Relaxed surfaces of TbNiGa2 (Cmcm)

Miller indices refer to the conventional cell with roughly a = 4.1 Å, b = 10.2 Å, c = 6.7 Å. A slab's termination, or an adsorbate's site, needn't be the most stable one. Unless it was free, the lattice is the bulk crystal's, which may come from another functional.

A (010) slab with N added as an adsorbate (Ga16NNi8Tb8), relaxed in RPBE with the first 18 atoms held:
33
Lattice="4.168 6.759 0 -4.168 6.759 0 0 0 24.2323" pbc="T T F"
Tb 0 5.069 6.696
Tb 0 11.828 6.696
Ga -2.084 7.159 7.24
Ga 2.084 7.159 7.24
Ga -2.084 9.739 7.24
Ga 2.084 9.739 7.24
Ni 0 1.69 7.894
Ni 0 8.449 7.894
Ni -2.084 5.069 8.76
Ni 2.084 5.069 8.76
Ga 0 3.722 9.407
Ga 0 6.417 9.407
Ga 0 10.481 9.407
Ga 0 13.176 9.407
Tb -2.084 8.449 10.185
Tb 2.084 8.449 10.185
Tb -2.084 5.069 11.548
Tb 2.084 5.069 11.548
Ga 0.014 0.371 12.389
Ga 0.001 3.031 12.391
Ga -0.014 7.13 12.389
Ga -0.001 9.79 12.391
Ni 2.084 8.456 12.93
Ni -2.084 8.474 13
Ni 0.004 5.083 13.842
Ni -0.004 11.842 13.842
Ga 2.084 6.339 14.382
Ga 2.084 3.743 14.469
Ga -2.084 3.963 14.505
Ga -2.084 6.504 14.46
Tb -0.201 1.783 15.286
Tb 0.201 8.542 15.286
N 2.084 9.397 15.916

A (010) slab with N added as an adsorbate (Ga16NNi8Tb8), relaxed in RPBE with the first 18 atoms held:
33
Lattice="4.168 6.759 0 -4.168 6.759 0 0 0 24.2323" pbc="T T F"
Tb 0 5.069 6.696
Tb 0 11.828 6.696
Ga -2.084 7.159 7.24
Ga 2.084 7.159 7.24
Ga -2.084 9.739 7.24
Ga 2.084 9.739 7.24
Ni 0 1.69 7.894
Ni 0 8.449 7.894
Ni -2.084 5.069 8.76
Ni 2.084 5.069 8.76
Ga 0 3.722 9.407
Ga 0 6.417 9.407
Ga 0 10.481 9.407
Ga 0 13.176 9.407
Tb -2.084 8.449 10.185
Tb 2.084 8.449 10.185
Tb -2.084 5.069 11.548
Tb 2.084 5.069 11.548
Ga -0.008 0.345 12.356
Ga -0.008 3.034 12.356
Ga 0.008 7.104 12.356
Ga 0.008 9.793 12.356
Ni 2.084 8.449 12.948
Ni -2.084 8.449 12.955
Ni 0 5.069 13.89
Ni 0 11.828 13.89
Ga 2.084 3.732 14.4
Ga -2.084 6.406 14.4
Ga -2.084 3.826 14.585
Ga 2.084 6.312 14.585
Tb -0.117 1.69 15.157
N -2.084 8.449 15.227
Tb 0.117 8.449 15.157
